Relaxed structures: Pm-3m FeCo(110) on Cmcm BaZnOS(011)

5 cells of FeCo(110) on 1 of BaZnOS(011), with [1-10] along [100]; the film is strained by +0.5% and −1.7% in the plane and +0.7% along its normal. The learned potential PET-MAD placed the film on the substrate, for up to three pairs of terminations. DFT then relaxed up to 6 Å on each side of the interface, with the rest of the substrate held and the rest of the film rigid, and the same atoms of each slab alone.

The interface (14 Ba, 30 Co, 30 Fe, 14 O, 14 S and 14 Zn atoms), relaxed in r2SCAN+rVV10:
116
Lattice="3.932 0 0 0 14.2108 0 0 0 44.8" pbc="T T F"
S 1.968 3.307 7.156
Zn 0.001 4.496 7.224
Ba 0.001 11.599 7.291
O 1.964 13.232 7.772
S 1.967 9.196 7.934
O 0.001 6.119 8.124
Ba 0.001 1.097 8.494
Zn 0 8.024 8.466
Zn 1.965 12.954 9.714
Ba 1.967 5.762 9.756
S 3.93 11.865 10.308
O 1.962 0.555 10.458
O 3.931 7.764 10.517
S 3.931 3.387 10.764
Zn 1.965 2.336 11.331
Ba 1.965 9.505 11.258
Zn 0 7.189 12.42
Ba 0 14.197 12.467
S 1.966 6.087 12.944
O 1.966 1.878 13.255
O 0 8.984 13.255
S 1.966 11.88 13.566
Ba 0 3.771 14.043
Zn 0 10.779 14.089
Zn 1.966 1.39 15.173
Ba 1.966 8.398 15.219
S 0 0.288 15.696
O 1.966 3.185 16.008
O 0 10.29 16.008
S 0 6.082 16.319
Zn 1.966 4.98 16.842
Ba 1.966 12.183 16.796
Zn 0 9.802 17.926
Ba 0 2.599 17.972
S 1.966 8.7 18.449
O 1.966 4.492 18.76
O 0 11.597 18.76
S 1.966 0.283 19.072
Ba 0 6.384 19.549
Zn 0 13.392 19.595
Zn 1.967 4.047 20.698
Ba 1.965 11.05 20.7
S 0.002 3.003 21.375
O 1.97 5.838 21.491
O 0 12.845 21.482
S 0 8.755 21.629
Zn 1.965 7.666 22.202
Ba 1.97 0.59 22.344
Zn 0 12.395 23.408
Ba 0 5.437 23.606
O 0.004 0.088 23.961
O 1.963 7.263 24.1
S 1.966 11.363 24.073
Ba 3.928 8.965 24.732
Zn 0.03 14.185 25.773
S 1.969 4.106 25.936
Fe 1.965 11.214 27.522
Fe 1.966 2.555 27.605
Co 0 4.132 27.578
Fe 1.966 5.708 27.59
Fe 1.966 8.434 27.718
Fe 1.965 14.029 27.652
Co 3.931 1.215 27.821
Co 0 7.047 27.805
Co 0 9.808 27.818
Co 0.003 12.647 27.783
Fe 0 2.726 29.621
Co 1.966 4.121 29.612
Fe 0.001 5.526 29.611
Co 1.967 1.273 29.681
Co 1.966 6.964 29.688
Fe 0.001 8.395 29.706
Co 1.966 9.83 29.696
Fe 0 11.235 29.671
Co 1.967 12.633 29.679
Fe 0 14.05 29.698
Co 0 1.287 31.674
Fe 1.966 2.707 31.655
Co 0 4.122 31.652
Fe 1.966 5.532 31.655
Co 0 6.953 31.678
Fe 1.966 8.383 31.68
Co 0 9.81 31.689
Fe 1.966 11.23 31.681
Co 0 12.648 31.689
Fe 1.966 14.072 31.674
Co 1.966 1.278 33.669
Fe 0.001 2.7 33.669
Co 1.966 4.121 33.669
Fe 0.001 5.542 33.669
Co 1.966 6.963 33.669
Fe 0.001 8.384 33.669
Co 1.966 9.805 33.669
Fe 0.001 11.226 33.669
Co 1.966 12.647 33.669
Fe 0.001 14.068 33.669
Co 0.001 1.278 35.681
Fe 1.966 2.7 35.681
Co 0.001 4.121 35.681
Fe 1.966 5.542 35.681
Co 0.001 6.963 35.681
Fe 1.966 8.384 35.681
Co 0.001 9.805 35.681
Fe 1.966 11.226 35.681
Co 0.001 12.647 35.681
Fe 1.966 14.068 35.681
Co 1.966 1.278 37.694
Fe 0.001 2.7 37.694
Co 1.966 4.121 37.694
Fe 0.001 5.542 37.694
Co 1.966 6.963 37.694
Fe 0.001 8.384 37.694
Co 1.966 9.805 37.694
Fe 0.001 11.226 37.694
Co 1.966 12.647 37.694
Fe 0.001 14.068 37.694

The strained slab of Pm-3m FeCo(110) alone (30 Co and 30 Fe atoms), relaxed in r2SCAN+rVV10:
60
Lattice="3.932 0 0 0 14.2108 0 0 0 24" pbc="T T F"
Fe 1.491 2.035 6.995
Fe 1.491 4.878 6.995
Fe 1.491 7.72 6.995
Fe 1.491 10.562 6.995
Fe 1.491 13.404 6.995
Co 3.457 0.614 7.105
Co 3.457 3.456 7.105
Co 3.457 6.299 7.105
Co 3.457 9.141 7.105
Co 3.457 11.983 7.105
Co 1.491 0.614 9.019
Fe 3.457 2.035 8.995
Co 1.491 3.456 9.019
Fe 3.457 4.878 8.995
Co 1.491 6.299 9.019
Fe 3.457 7.72 8.995
Co 1.491 9.141 9.019
Fe 3.457 10.562 8.995
Co 1.491 11.983 9.019
Fe 3.457 13.404 8.995
Co 3.458 0.614 11.017
Fe 1.492 2.035 11.011
Co 3.458 3.456 11.017
Fe 1.492 4.878 11.011
Co 3.458 6.299 11.017
Fe 1.492 7.72 11.011
Co 3.458 9.141 11.017
Fe 1.492 10.562 11.011
Co 3.458 11.983 11.017
Fe 1.492 13.404 11.011
Co 1.493 0.614 13.006
Fe 3.459 2.035 13.006
Co 1.493 3.456 13.006
Fe 3.459 4.878 13.006
Co 1.493 6.299 13.006
Fe 3.459 7.72 13.006
Co 1.493 9.141 13.006
Fe 3.459 10.562 13.006
Co 1.493 11.983 13.006
Fe 3.459 13.404 13.006
Co 3.459 0.614 15.019
Fe 1.493 2.035 15.019
Co 3.459 3.456 15.019
Fe 1.493 4.878 15.019
Co 3.459 6.299 15.019
Fe 1.493 7.72 15.019
Co 3.459 9.141 15.019
Fe 1.493 10.562 15.019
Co 3.459 11.983 15.019
Fe 1.493 13.404 15.019
Co 1.493 0.614 17.032
Fe 3.459 2.035 17.032
Co 1.493 3.456 17.032
Fe 3.459 4.878 17.032
Co 1.493 6.299 17.032
Fe 3.459 7.72 17.032
Co 1.493 9.141 17.032
Fe 3.459 10.562 17.032
Co 1.493 11.983 17.032
Fe 3.459 13.404 17.032
